Relaxed structures from a DFT study of an adlayer of SiH3 on Ru(10-11)

They can include metastable forms and reference structures, such as a clean host or a free molecule. Learned potentials proposed many of the starting structures, and made any amorphous part.

A slab (H3Ru56Si), relaxed in rev-vdW-DF2 with the first 28 atoms held:
60
Lattice="9.7555 0 0 -4.8777 9.4871 0 0 0 22.5" pbc="T T F"
Ru 3.493 0 6
Ru 8.371 1.355 6
Ru 3.493 2.711 6
Ru -1.385 4.066 6
Ru 3.493 5.421 6
Ru -1.385 6.777 6
Ru 3.493 8.132 6
Ru 0.866 0 6.343
Ru 5.743 1.355 6.343
Ru 0.866 2.711 6.343
Ru 5.744 4.066 6.343
Ru 0.866 5.421 6.343
Ru 5.744 6.777 6.343
Ru 0.866 8.132 6.343
Ru 7.241 0 8.058
Ru 2.363 1.355 8.058
Ru 7.241 2.711 8.058
Ru 2.363 4.066 8.058
Ru -2.515 5.421 8.058
Ru 2.363 6.777 8.058
Ru -2.515 8.132 8.058
Ru 4.614 0 8.401
Ru -0.264 1.355 8.401
Ru 4.614 2.711 8.401
Ru -0.264 4.066 8.401
Ru 4.614 5.421 8.401
Ru -0.264 6.777 8.401
Ru 4.614 8.132 8.401
Ru 6.106 1.365 10.149
Ru 6.111 4.072 10.148
Ru -3.655 9.485 10.144
Ru 1.216 2.716 10.151
Ru 1.229 5.432 10.153
Ru 6.098 6.779 10.152
Ru 1.213 8.146 10.15
Ru 3.472 1.358 10.489
Ru -1.367 2.722 10.488
Ru 3.471 4.071 10.486
Ru -1.396 5.43 10.484
Ru 3.476 6.775 10.494
Ru -1.402 8.144 10.495
Ru 3.469 9.483 10.48
Ru 5.009 0.005 12.149
Ru 5.031 2.72 12.146
Ru 5.007 5.422 12.142
Ru 5.009 8.118 12.149
Ru 0.093 1.337 12.153
Ru 0.109 4.068 12.213
Ru 0.121 6.813 12.159
Ru 7.199 1.364 12.428
Ru 7.197 4.078 12.429
Ru 2.385 5.474 12.441
Ru -2.545 6.772 12.428
Ru 2.351 8.167 12.423
Ru -2.529 9.447 12.424
Ru 2.469 2.697 12.5
H 0.598 5.444 13.348
Si 0.658 2.62 14.041
H 2.444 2.736 14.216
H 0.44 2.649 15.521

A slab (H3Ru56Si), relaxed in rev-vdW-DF2 with the first 28 atoms held:
60
Lattice="9.7555 0 0 -4.8777 9.4871 0 0 0 22.5" pbc="T T F"
Ru 3.493 0 6
Ru 8.371 1.355 6
Ru 3.493 2.711 6
Ru -1.385 4.066 6
Ru 3.493 5.421 6
Ru -1.385 6.777 6
Ru 3.493 8.132 6
Ru 0.866 0 6.343
Ru 5.743 1.355 6.343
Ru 0.866 2.711 6.343
Ru 5.744 4.066 6.343
Ru 0.866 5.421 6.343
Ru 5.744 6.777 6.343
Ru 0.866 8.132 6.343
Ru 7.241 0 8.058
Ru 2.363 1.355 8.058
Ru 7.241 2.711 8.058
Ru 2.363 4.066 8.058
Ru -2.515 5.421 8.058
Ru 2.363 6.777 8.058
Ru -2.515 8.132 8.058
Ru 4.614 0 8.401
Ru -0.264 1.355 8.401
Ru 4.614 2.711 8.401
Ru -0.264 4.066 8.401
Ru 4.614 5.421 8.401
Ru -0.264 6.777 8.401
Ru 4.614 8.132 8.401
Ru 6.098 4.064 10.146
Ru 6.1 6.793 10.15
Ru 1.225 0.005 10.156
Ru 6.103 1.365 10.156
Ru 1.227 2.724 10.154
Ru 1.232 5.428 10.153
Ru 1.227 8.134 10.153
Ru 8.352 0.009 10.489
Ru 3.474 1.361 10.493
Ru -1.392 2.709 10.477
Ru 3.496 4.067 10.483
Ru -1.414 5.425 10.503
Ru 3.495 6.786 10.48
Ru -1.392 8.143 10.477
Ru 0.142 1.368 12.146
Ru 5.002 2.695 12.149
Ru 0.142 4.064 12.145
Ru 4.997 5.43 12.141
Ru 0.145 6.786 12.143
Ru 5.002 8.161 12.149
Ru 0.144 9.486 12.143
Ru 2.347 0.035 12.424
Ru 7.228 1.333 12.427
Ru 2.354 2.729 12.429
Ru 2.34 5.43 12.426
Ru 2.352 8.127 12.428
Ru 7.295 3.998 12.517
Ru -2.461 6.857 12.517
Si 6.237 5.426 14.14
H 7.359 4.07 14.239
H -2.416 6.79 14.242
H 5.914 5.421 15.597

A slab (H6Ru56Si2), relaxed in rev-vdW-DF2 with the first 28 atoms held:
64
Lattice="9.7555 0 0 -4.8777 9.4871 0 0 0 22.5" pbc="T T F"
Ru 3.493 0 6
Ru 8.371 1.355 6
Ru 3.493 2.711 6
Ru -1.385 4.066 6
Ru 3.493 5.421 6
Ru -1.385 6.777 6
Ru 3.493 8.132 6
Ru 0.866 0 6.343
Ru 5.743 1.355 6.343
Ru 0.866 2.711 6.343
Ru 5.744 4.066 6.343
Ru 0.866 5.421 6.343
Ru 5.744 6.777 6.343
Ru 0.866 8.132 6.343
Ru 7.241 0 8.058
Ru 2.363 1.355 8.058
Ru 7.241 2.711 8.058
Ru 2.363 4.066 8.058
Ru -2.515 5.421 8.058
Ru 2.363 6.777 8.058
Ru -2.515 8.132 8.058
Ru 4.614 0 8.401
Ru -0.264 1.355 8.401
Ru 4.614 2.711 8.401
Ru -0.264 4.066 8.401
Ru 4.614 5.421 8.401
Ru -0.264 6.777 8.401
Ru 4.614 8.132 8.401
Ru 6.102 1.361 10.143
Ru 6.102 4.062 10.14
Ru 1.226 5.437 10.148
Ru 6.101 6.773 10.147
Ru 1.224 8.149 10.142
Ru 1.212 0.007 10.151
Ru 1.213 2.717 10.151
Ru 8.379 0.008 10.495
Ru 3.457 1.362 10.492
Ru -1.377 2.714 10.494
Ru 3.466 4.075 10.481
Ru -1.399 5.434 10.477
Ru 3.477 6.774 10.481
Ru -1.41 8.134 10.478
Ru 5.024 0.004 12.138
Ru 5.027 2.709 12.139
Ru 4.99 5.385 12.143
Ru 0.11 6.821 12.141
Ru 0.102 1.363 12.244
Ru 0.094 4.099 12.193
Ru 4.97 8.113 12.194
Ru 7.182 1.36 12.427
Ru 7.198 4.054 12.418
Ru 2.373 5.485 12.436
Ru -2.506 6.729 12.432
Ru 2.319 8.156 12.419
Ru 2.471 2.743 12.495
Ru -2.406 9.465 12.497
H 0.581 5.471 13.332
H 5.478 6.734 13.331
Si 0.636 2.806 14.06
Si -4.242 9.41 14.06
H 2.402 2.798 14.222
H -2.472 9.406 14.222
H 0.424 2.895 15.539
H -4.449 9.324 15.54

A slab (H6Ru56Si2), relaxed in rev-vdW-DF2 with the first 28 atoms held:
64
Lattice="9.7555 0 0 -4.8777 9.4871 0 0 0 22.5" pbc="T T F"
Ru 3.493 0 6
Ru 8.371 1.355 6
Ru 3.493 2.711 6
Ru -1.385 4.066 6
Ru 3.493 5.421 6
Ru -1.385 6.777 6
Ru 3.493 8.132 6
Ru 0.866 0 6.343
Ru 5.743 1.355 6.343
Ru 0.866 2.711 6.343
Ru 5.744 4.066 6.343
Ru 0.866 5.421 6.343
Ru 5.744 6.777 6.343
Ru 0.866 8.132 6.343
Ru 7.241 0 8.058
Ru 2.363 1.355 8.058
Ru 7.241 2.711 8.058
Ru 2.363 4.066 8.058
Ru -2.515 5.421 8.058
Ru 2.363 6.777 8.058
Ru -2.515 8.132 8.058
Ru 4.614 0 8.401
Ru -0.264 1.355 8.401
Ru 4.614 2.711 8.401
Ru -0.264 4.066 8.401
Ru 4.614 5.421 8.401
Ru -0.264 6.777 8.401
Ru 4.614 8.132 8.401
Ru 1.215 0.012 10.142
Ru 6.098 1.353 10.141
Ru 1.217 2.719 10.146
Ru 1.232 5.419 10.139
Ru 1.219 8.13 10.149
Ru 6.083 4.073 10.157
Ru 6.105 6.79 10.154
Ru 8.345 0.016 10.484
Ru 3.475 1.354 10.483
Ru 8.336 2.711 10.496
Ru 3.507 4.085 10.501
Ru -1.417 5.423 10.471
Ru 3.473 6.784 10.48
Ru -1.369 8.14 10.497
Ru 0.132 1.36 12.141
Ru 0.148 4.058 12.142
Ru 4.977 0.017 12.223
Ru 4.972 2.71 12.163
Ru 4.978 5.434 12.219
Ru 0.092 6.752 12.151
Ru 5.014 8.172 12.152
Ru 2.316 0.046 12.413
Ru 7.26 1.367 12.418
Ru 2.312 2.718 12.422
Ru 2.328 5.389 12.424
Ru -2.511 6.827 12.44
Ru 7.342 4.068 12.499
Ru 2.453 8.129 12.509
H 5.523 6.815 13.351
H 4.841 0.348 13.863
Si 5.534 3.996 14.047
Si 0.629 8.036 14.039
H 7.318 4.101 14.219
H 2.391 8.268 14.224
H 5.321 4.009 15.529
H 0.372 8.026 15.51

A slab (H6Ru56Si2), relaxed in rev-vdW-DF2 with the first 28 atoms held:
64
Lattice="9.7555 0 0 -4.8777 9.4871 0 0 0 22.5" pbc="T T F"
Ru 3.493 0 6
Ru 8.371 1.355 6
Ru 3.493 2.711 6
Ru -1.385 4.066 6
Ru 3.493 5.421 6
Ru -1.385 6.777 6
Ru 3.493 8.132 6
Ru 0.866 0 6.343
Ru 5.743 1.355 6.343
Ru 0.866 2.711 6.343
Ru 5.744 4.066 6.343
Ru 0.866 5.421 6.343
Ru 5.744 6.777 6.343
Ru 0.866 8.132 6.343
Ru 7.241 0 8.058
Ru 2.363 1.355 8.058
Ru 7.241 2.711 8.058
Ru 2.363 4.066 8.058
Ru -2.515 5.421 8.058
Ru 2.363 6.777 8.058
Ru -2.515 8.132 8.058
Ru 4.614 0 8.401
Ru -0.264 1.355 8.401
Ru 4.614 2.711 8.401
Ru -0.264 4.066 8.401
Ru 4.614 5.421 8.401
Ru -0.264 6.777 8.401
Ru 4.614 8.132 8.401
Ru 1.222 2.72 10.148
Ru 1.221 8.135 10.144
Ru -3.655 9.484 10.15
Ru 6.101 1.369 10.153
Ru 6.102 4.065 10.152
Ru 1.223 5.426 10.154
Ru 6.102 6.789 10.153
Ru 8.359 0.003 10.5
Ru 3.481 1.361 10.497
Ru -1.377 2.721 10.475
Ru 3.482 4.081 10.478
Ru -1.405 5.43 10.494
Ru 3.483 6.774 10.48
Ru -1.375 8.13 10.476
Ru 5.011 0 12.141
Ru 0.136 1.366 12.139
Ru 5.013 2.741 12.144
Ru 0.132 4.085 12.145
Ru 5.027 5.426 12.14
Ru 0.133 6.769 12.147
Ru 5.009 8.11 12.145
Ru 7.229 4.092 12.419
Ru 2.349 5.426 12.415
Ru -2.523 6.764 12.421
Ru 7.284 1.444 12.507
Ru 2.423 2.782 12.514
Ru 2.424 8.075 12.515
Ru -2.471 9.412 12.509
Si 6.244 0.009 14.142
Si 1.365 1.359 14.142
H 7.311 1.388 14.24
H 2.471 2.709 14.246
H 2.489 8.152 14.243
H -2.432 9.471 14.238
H 5.902 0.009 15.595
H 1.021 1.35 15.594

A slab (H6Ru56Si2), relaxed in rev-vdW-DF2 with the first 28 atoms held:
64
Lattice="9.7555 0 0 -4.8777 9.4871 0 0 0 22.5" pbc="T T F"
Ru 3.493 0 6
Ru 8.371 1.355 6
Ru 3.493 2.711 6
Ru -1.385 4.066 6
Ru 3.493 5.421 6
Ru -1.385 6.777 6
Ru 3.493 8.132 6
Ru 0.866 0 6.343
Ru 5.743 1.355 6.343
Ru 0.866 2.711 6.343
Ru 5.744 4.066 6.343
Ru 0.866 5.421 6.343
Ru 5.744 6.777 6.343
Ru 0.866 8.132 6.343
Ru 7.241 0 8.058
Ru 2.363 1.355 8.058
Ru 7.241 2.711 8.058
Ru 2.363 4.066 8.058
Ru -2.515 5.421 8.058
Ru 2.363 6.777 8.058
Ru -2.515 8.132 8.058
Ru 4.614 0 8.401
Ru -0.264 1.355 8.401
Ru 4.614 2.711 8.401
Ru -0.264 4.066 8.401
Ru 4.614 5.421 8.401
Ru -0.264 6.777 8.401
Ru 4.614 8.132 8.401
Ru 6.09 1.363 10.123
Ru 6.097 4.064 10.142
Ru 6.101 6.775 10.14
Ru 1.233 8.149 10.136
Ru 1.211 0.001 10.157
Ru 1.219 2.717 10.153
Ru 1.213 5.435 10.156
Ru 8.384 0.014 10.517
Ru 3.455 1.365 10.483
Ru 8.358 2.713 10.495
Ru 3.457 4.063 10.483
Ru -1.372 5.414 10.509
Ru 3.461 6.78 10.476
Ru -1.417 8.131 10.464
Ru 5.036 0.023 12.134
Ru 5.008 2.713 12.136
Ru 5.031 5.4 12.139
Ru 0.128 1.36 12.237
Ru 0.12 4.061 12.23
Ru 0.087 6.821 12.158
Ru 4.971 8.098 12.171
Ru 2.398 2.707 12.424
Ru 7.184 4.062 12.425
Ru -2.55 6.742 12.417
Ru 2.331 8.17 12.423
Ru 7.158 1.372 12.451
Ru 2.473 5.441 12.512
Ru -2.386 9.465 12.505
H 8.668 1.535 13.479
H -0.059 3.889 13.904
Si 0.66 5.569 14.048
Si -4.163 9.403 14.045
H 2.421 5.249 14.219
H -2.372 9.426 14.221
H 0.42 5.613 15.522
H -4.421 9.434 15.518

A slab (H9Ru56Si3), relaxed in rev-vdW-DF2 with the first 28 atoms held:
68
Lattice="9.7555 0 0 -4.8777 9.4871 0 0 0 22.5" pbc="T T F"
Ru 3.493 0 6
Ru 8.371 1.355 6
Ru 3.493 2.711 6
Ru -1.385 4.066 6
Ru 3.493 5.421 6
Ru -1.385 6.777 6
Ru 3.493 8.132 6
Ru 0.866 0 6.343
Ru 5.743 1.355 6.343
Ru 0.866 2.711 6.343
Ru 5.744 4.066 6.343
Ru 0.866 5.421 6.343
Ru 5.744 6.777 6.343
Ru 0.866 8.132 6.343
Ru 7.241 0 8.058
Ru 2.363 1.355 8.058
Ru 7.241 2.711 8.058
Ru 2.363 4.066 8.058
Ru -2.515 5.421 8.058
Ru 2.363 6.777 8.058
Ru -2.515 8.132 8.058
Ru 4.614 0 8.401
Ru -0.264 1.355 8.401
Ru 4.614 2.711 8.401
Ru -0.264 4.066 8.401
Ru 4.614 5.421 8.401
Ru -0.264 6.777 8.401
Ru 4.614 8.132 8.401
Ru 1.211 2.713 10.139
Ru 6.1 4.08 10.143
Ru 1.221 5.412 10.144
Ru 6.095 6.795 10.138
Ru 1.214 8.142 10.148
Ru -3.667 9.483 10.142
Ru 6.092 1.359 10.155
Ru 8.346 0.002 10.481
Ru 3.491 1.355 10.517
Ru 8.355 2.72 10.472
Ru 3.479 4.077 10.477
Ru -1.403 5.429 10.485
Ru 3.459 6.772 10.48
Ru -1.372 8.141 10.494
Ru 0.127 1.354 12.123
Ru 0.099 4.053 12.146
Ru 4.994 5.456 12.138
Ru 5.018 8.114 12.136
Ru 4.994 0.004 12.235
Ru 4.985 2.741 12.187
Ru 0.098 6.766 12.192
Ru 7.251 4.121 12.429
Ru 2.372 5.403 12.424
Ru -2.557 6.77 12.412
Ru 7.341 1.39 12.485
Ru 2.381 2.765 12.495
Ru 2.473 8.117 12.491
Ru -2.511 9.422 12.521
H 5.474 4.108 13.332
H 0.573 5.394 13.337
Si 1.3 1.368 14.142
Si 5.51 1.446 14.052
Si 0.634 8.057 14.059
H 7.261 1.444 14.218
H 2.377 2.732 14.234
H 2.393 8.076 14.224
H -2.513 9.473 14.255
H 5.269 1.543 15.527
H 0.403 7.974 15.536
H 0.94 1.378 15.591

A slab (H9Ru56Si3), relaxed in rev-vdW-DF2 with the first 28 atoms held:
68
Lattice="9.7555 0 0 -4.8777 9.4871 0 0 0 22.5" pbc="T T F"
Ru 3.493 0 6
Ru 8.371 1.355 6
Ru 3.493 2.711 6
Ru -1.385 4.066 6
Ru 3.493 5.421 6
Ru -1.385 6.777 6
Ru 3.493 8.132 6
Ru 0.866 0 6.343
Ru 5.743 1.355 6.343
Ru 0.866 2.711 6.343
Ru 5.744 4.066 6.343
Ru 0.866 5.421 6.343
Ru 5.744 6.777 6.343
Ru 0.866 8.132 6.343
Ru 7.241 0 8.058
Ru 2.363 1.355 8.058
Ru 7.241 2.711 8.058
Ru 2.363 4.066 8.058
Ru -2.515 5.421 8.058
Ru 2.363 6.777 8.058
Ru -2.515 8.132 8.058
Ru 4.614 0 8.401
Ru -0.264 1.355 8.401
Ru 4.614 2.711 8.401
Ru -0.264 4.066 8.401
Ru 4.614 5.421 8.401
Ru -0.264 6.777 8.401
Ru 4.614 8.132 8.401
Ru 1.225 0.01 10.133
Ru 1.205 2.723 10.14
Ru 1.231 5.425 10.121
Ru 1.21 8.13 10.144
Ru 6.084 1.358 10.151
Ru 6.09 4.069 10.154
Ru 6.086 6.788 10.154
Ru 8.345 0.007 10.471
Ru 3.462 1.35 10.488
Ru 8.366 2.697 10.513
Ru 3.464 4.076 10.494
Ru -1.419 5.42 10.46
Ru 3.496 6.759 10.511
Ru -1.391 8.154 10.499
Ru 5.019 2.709 12.149
Ru 0.096 4.084 12.148
Ru 0.114 6.765 12.143
Ru 4.979 0.022 12.225
Ru 0.104 1.344 12.22
Ru 4.977 5.384 12.236
Ru 4.996 8.148 12.155
Ru 2.35 0 12.411
Ru 7.216 1.386 12.416
Ru 7.237 4.027 12.417
Ru 2.327 5.417 12.414
Ru 2.439 2.714 12.503
Ru -2.437 6.766 12.517
Ru 2.429 8.134 12.504
H 4.808 0.283 13.882
H -0.08 1.052 13.866
H 4.821 5.082 13.882
Si 0.627 2.816 14.043
Si 5.482 6.859 14.042
Si 0.608 8.035 14.041
H 2.39 2.564 14.224
H -2.514 6.634 14.236
H 2.362 8.298 14.223
H 0.369 2.826 15.515
H 5.215 6.894 15.512
H 0.343 7.992 15.51

A slab (H9Ru56Si3), relaxed in rev-vdW-DF2 with the first 28 atoms held:
68
Lattice="9.7555 0 0 -4.8777 9.4871 0 0 0 22.5" pbc="T T F"
Ru 3.493 0 6
Ru 8.371 1.355 6
Ru 3.493 2.711 6
Ru -1.385 4.066 6
Ru 3.493 5.421 6
Ru -1.385 6.777 6
Ru 3.493 8.132 6
Ru 0.866 0 6.343
Ru 5.743 1.355 6.343
Ru 0.866 2.711 6.343
Ru 5.744 4.066 6.343
Ru 0.866 5.421 6.343
Ru 5.744 6.777 6.343
Ru 0.866 8.132 6.343
Ru 7.241 0 8.058
Ru 2.363 1.355 8.058
Ru 7.241 2.711 8.058
Ru 2.363 4.066 8.058
Ru -2.515 5.421 8.058
Ru 2.363 6.777 8.058
Ru -2.515 8.132 8.058
Ru 4.614 0 8.401
Ru -0.264 1.355 8.401
Ru 4.614 2.711 8.401
Ru -0.264 4.066 8.401
Ru 4.614 5.421 8.401
Ru -0.264 6.777 8.401
Ru 4.614 8.132 8.401
Ru 1.221 0.005 10.141
Ru 1.211 2.723 10.143
Ru 6.101 4.063 10.148
Ru 1.226 5.426 10.143
Ru 6.101 6.793 10.148
Ru 1.213 8.129 10.145
Ru 6.085 1.366 10.157
Ru 8.352 0 10.492
Ru 3.48 1.361 10.508
Ru -1.39 2.725 10.478
Ru 3.482 4.081 10.481
Ru -1.412 5.422 10.479
Ru 3.513 6.766 10.493
Ru -1.394 8.131 10.484
Ru 0.124 1.38 12.136
Ru 5.007 2.725 12.15
Ru 0.133 4.081 12.136
Ru 0.148 6.758 12.142
Ru 0.128 9.474 12.143
Ru 5 5.391 12.22
Ru 4.986 8.136 12.159
Ru 7.263 4.04 12.411
Ru 2.32 5.42 12.412
Ru 7.282 1.425 12.5
Ru 2.408 2.779 12.502
Ru -2.403 6.769 12.499
Ru 2.397 8.076 12.506
Ru -2.456 9.473 12.486
H 4.915 5.054 13.869
Si 5.515 6.844 14.04
Si 6.231 0.015 14.145
Si 1.333 1.378 14.14
H 2.475 0.066 14.222
H 7.332 1.363 14.236
H 2.418 2.734 14.243
H -2.49 6.603 14.22
H 2.428 8.129 14.242
H 5.261 6.875 15.513
H 5.886 0.017 15.598
H 0.992 1.35 15.594

A slab (H9Ru56Si3), relaxed in rev-vdW-DF2 with the first 28 atoms held:
68
Lattice="9.7555 0 0 -4.8777 9.4871 0 0 0 22.5" pbc="T T F"
Ru 3.493 0 6
Ru 8.371 1.355 6
Ru 3.493 2.711 6
Ru -1.385 4.066 6
Ru 3.493 5.421 6
Ru -1.385 6.777 6
Ru 3.493 8.132 6
Ru 0.866 0 6.343
Ru 5.743 1.355 6.343
Ru 0.866 2.711 6.343
Ru 5.744 4.066 6.343
Ru 0.866 5.421 6.343
Ru 5.744 6.777 6.343
Ru 0.866 8.132 6.343
Ru 7.241 0 8.058
Ru 2.363 1.355 8.058
Ru 7.241 2.711 8.058
Ru 2.363 4.066 8.058
Ru -2.515 5.421 8.058
Ru 2.363 6.777 8.058
Ru -2.515 8.132 8.058
Ru 4.614 0 8.401
Ru -0.264 1.355 8.401
Ru 4.614 2.711 8.401
Ru -0.264 4.066 8.401
Ru 4.614 5.421 8.401
Ru -0.264 6.777 8.401
Ru 4.614 8.132 8.401
Ru 6.081 1.352 10.111
Ru 1.214 2.723 10.146
Ru 6.1 4.06 10.137
Ru 1.23 8.145 10.129
Ru 1.208 0.007 10.153
Ru 1.212 5.436 10.152
Ru 6.086 6.781 10.153
Ru 8.373 0.004 10.518
Ru 3.453 1.371 10.48
Ru 8.351 2.719 10.485
Ru 3.457 4.063 10.471
Ru -1.383 5.408 10.495
Ru 3.492 6.787 10.494
Ru -1.432 8.131 10.472
Ru 5.031 0.005 12.124
Ru 4.99 2.676 12.139
Ru 0.107 6.818 12.14
Ru 0.106 1.392 12.207
Ru 0.107 4.064 12.214
Ru 4.986 5.397 12.18
Ru 4.985 8.137 12.25
Ru 7.151 1.345 12.441
Ru 2.38 2.722 12.415
Ru 7.217 4.019 12.428
Ru 2.319 8.166 12.422
Ru 2.49 0.028 12.495
Ru 2.421 5.429 12.515
Ru -2.442 6.756 12.495
H 5.457 4.039 13.338
H 8.645 1.615 13.447
H -0.086 3.909 13.896
Si 0.601 5.574 14.043
Si 0.713 0.114 14.061
Si 5.452 6.693 14.057
H 2.344 5.242 14.227
H -2.548 6.654 14.224
H -2.401 9.468 14.221
H 0.463 0.197 15.533
H 0.335 5.636 15.512
H 5.222 6.585 15.533

A slab (H12Ru56Si4), relaxed in rev-vdW-DF2 with the first 28 atoms held:
72
Lattice="9.7555 0 0 -4.8777 9.4871 0 0 0 22.5" pbc="T T F"
Ru 3.493 0 6
Ru 8.371 1.355 6
Ru 3.493 2.711 6
Ru -1.385 4.066 6
Ru 3.493 5.421 6
Ru -1.385 6.777 6
Ru 3.493 8.132 6
Ru 0.866 0 6.343
Ru 5.743 1.355 6.343
Ru 0.866 2.711 6.343
Ru 5.744 4.066 6.343
Ru 0.866 5.421 6.343
Ru 5.744 6.777 6.343
Ru 0.866 8.132 6.343
Ru 7.241 0 8.058
Ru 2.363 1.355 8.058
Ru 7.241 2.711 8.058
Ru 2.363 4.066 8.058
Ru -2.515 5.421 8.058
Ru 2.363 6.777 8.058
Ru -2.515 8.132 8.058
Ru 4.614 0 8.401
Ru -0.264 1.355 8.401
Ru 4.614 2.711 8.401
Ru -0.264 4.066 8.401
Ru 4.614 5.421 8.401
Ru -0.264 6.777 8.401
Ru 4.614 8.132 8.401
Ru 1.195 0 10.117
Ru 6.102 1.357 10.141
Ru 1.214 2.713 10.147
Ru 6.092 4.081 10.138
Ru 1.227 5.421 10.118
Ru 6.075 6.785 10.115
Ru 1.218 8.139 10.166
Ru 8.352 0.02 10.484
Ru 3.486 1.324 10.501
Ru -1.383 2.709 10.511
Ru 3.478 4.049 10.465
Ru -1.377 5.449 10.488
Ru 3.466 6.772 10.498
Ru -1.385 8.122 10.516
Ru 5.01 2.727 12.123
Ru 5.013 5.432 12.13
Ru 5.024 8.125 12.133
Ru 5.023 0.018 12.213
Ru 0.114 1.329 12.21
Ru 0.111 4.071 12.151
Ru 0.15 6.774 12.223
Ru -2.575 6.741 12.441
Ru 2.349 0.007 12.478
Ru 7.28 1.347 12.485
Ru 2.45 2.703 12.473
Ru 7.276 4.138 12.49
Ru 2.47 5.378 12.485
Ru 2.468 8.158 12.5
Si -1.1 8.153 13.811
H 5.117 0.13 13.853
H 0.003 1.115 13.881
Si 0.634 2.806 14.039
H 2.203 0.074 14.116
Si 6.186 2.773 14.142
H 7.227 1.41 14.233
H 2.355 2.58 14.206
H 7.284 4.107 14.237
H 2.708 5.383 14.183
Si 1.488 6.69 14.168
H 2.446 8.139 14.242
H -1.001 8.094 15.306
H 0.359 2.863 15.509
H 5.808 2.769 15.588
H 1.219 6.629 15.636

A slab (H12Ru56Si4), relaxed in rev-vdW-DF2 with the first 28 atoms held:
72
Lattice="9.7555 0 0 -4.8777 9.4871 0 0 0 22.5" pbc="T T F"
Ru 3.493 0 6
Ru 8.371 1.355 6
Ru 3.493 2.711 6
Ru -1.385 4.066 6
Ru 3.493 5.421 6
Ru -1.385 6.777 6
Ru 3.493 8.132 6
Ru 0.866 0 6.343
Ru 5.743 1.355 6.343
Ru 0.866 2.711 6.343
Ru 5.744 4.066 6.343
Ru 0.866 5.421 6.343
Ru 5.744 6.777 6.343
Ru 0.866 8.132 6.343
Ru 7.241 0 8.058
Ru 2.363 1.355 8.058
Ru 7.241 2.711 8.058
Ru 2.363 4.066 8.058
Ru -2.515 5.421 8.058
Ru 2.363 6.777 8.058
Ru -2.515 8.132 8.058
Ru 4.614 0 8.401
Ru -0.264 1.355 8.401
Ru 4.614 2.711 8.401
Ru -0.264 4.066 8.401
Ru 4.614 5.421 8.401
Ru -0.264 6.777 8.401
Ru 4.614 8.132 8.401
Ru 6.078 1.357 10.135
Ru 1.208 2.714 10.145
Ru 6.097 4.069 10.131
Ru 1.207 5.422 10.148
Ru 6.095 6.771 10.148
Ru 1.223 8.147 10.136
Ru -3.672 9.483 10.153
Ru 3.469 1.359 10.501
Ru 8.352 2.717 10.5
Ru 3.479 4.078 10.468
Ru -1.384 5.433 10.501
Ru 3.489 6.795 10.499
Ru -1.412 8.135 10.486
Ru 3.496 9.478 10.484
Ru 4.997 0.009 12.15
Ru 0.12 1.353 12.145
Ru 5.003 2.708 12.127
Ru 4.995 5.412 12.146
Ru 0.109 4.077 12.164
Ru 0.13 6.785 12.192
Ru 4.976 8.15 12.214
Ru 2.352 8.167 12.421
Ru 7.278 1.313 12.474
Ru 2.432 2.75 12.475
Ru 7.284 4.082 12.491
Ru 2.436 5.43 12.486
Ru -2.451 6.79 12.496
Ru -2.452 9.481 12.483
H 0.603 8.134 13.351
H 4.696 8.281 13.888
Si 0.602 5.387 14.039
Si 5.476 6.652 14.047
Si 1.334 1.417 14.14
Si 6.196 2.677 14.137
H 2.395 0.06 14.232
H 7.299 1.341 14.219
H 2.506 2.684 14.217
H 7.31 4.003 14.235
H 2.36 5.506 14.217
H -2.552 6.889 14.226
H 0.356 5.432 15.517
H 5.216 6.583 15.519
H 0.985 1.431 15.595
H 5.843 2.676 15.59

A slab (H12Ru56Si4), relaxed in rev-vdW-DF2 with the first 28 atoms held:
72
Lattice="9.7555 0 0 -4.8777 9.4871 0 0 0 22.5" pbc="T T F"
Ru 3.493 0 6
Ru 8.371 1.355 6
Ru 3.493 2.711 6
Ru -1.385 4.066 6
Ru 3.493 5.421 6
Ru -1.385 6.777 6
Ru 3.493 8.132 6
Ru 0.866 0 6.343
Ru 5.743 1.355 6.343
Ru 0.866 2.711 6.343
Ru 5.744 4.066 6.343
Ru 0.866 5.421 6.343
Ru 5.744 6.777 6.343
Ru 0.866 8.132 6.343
Ru 7.241 0 8.058
Ru 2.363 1.355 8.058
Ru 7.241 2.711 8.058
Ru 2.363 4.066 8.058
Ru -2.515 5.421 8.058
Ru 2.363 6.777 8.058
Ru -2.515 8.132 8.058
Ru 4.614 0 8.401
Ru -0.264 1.355 8.401
Ru 4.614 2.711 8.401
Ru -0.264 4.066 8.401
Ru 4.614 5.421 8.401
Ru -0.264 6.777 8.401
Ru 4.614 8.132 8.401
Ru 1.214 0.004 10.149
Ru 6.097 1.358 10.133
Ru 6.097 4.07 10.135
Ru 1.231 5.426 10.107
Ru 6.081 6.774 10.141
Ru 1.219 8.139 10.146
Ru 1.205 2.716 10.155
Ru 8.377 0.01 10.488
Ru 3.481 1.337 10.498
Ru -1.386 2.707 10.519
Ru 3.471 4.06 10.456
Ru -1.423 5.435 10.49
Ru 3.494 6.8 10.501
Ru -1.426 8.135 10.502
Ru 5.003 2.704 12.122
Ru 0.106 4.112 12.145
Ru 4.939 5.398 12.146
Ru 5.044 0.001 12.199
Ru 0.121 1.358 12.221
Ru 0.169 6.779 12.15
Ru 4.999 8.161 12.209
Ru 2.331 5.458 12.403
Ru 2.366 8.111 12.416
Ru 2.396 0.057 12.488
Ru 7.281 1.321 12.485
Ru 2.457 2.756 12.49
Ru 7.282 4.082 12.477
Ru -2.466 6.728 12.596
H 5.351 0.041 13.809
Si -1.023 8.195 13.835
H 0 1.245 13.912
H 4.68 8.329 13.868
Si 0.664 2.887 14.045
Si 5.339 6.649 14.036
H 2.317 0.086 14.143
Si 6.169 2.717 14.139
H 7.249 1.372 14.235
H 2.395 2.619 14.214
H 7.295 4.002 14.233
H -2.561 6.525 14.256
H -0.817 8.139 15.314
H 0.392 2.969 15.514
H 5.149 6.649 15.521
H 5.794 2.704 15.586
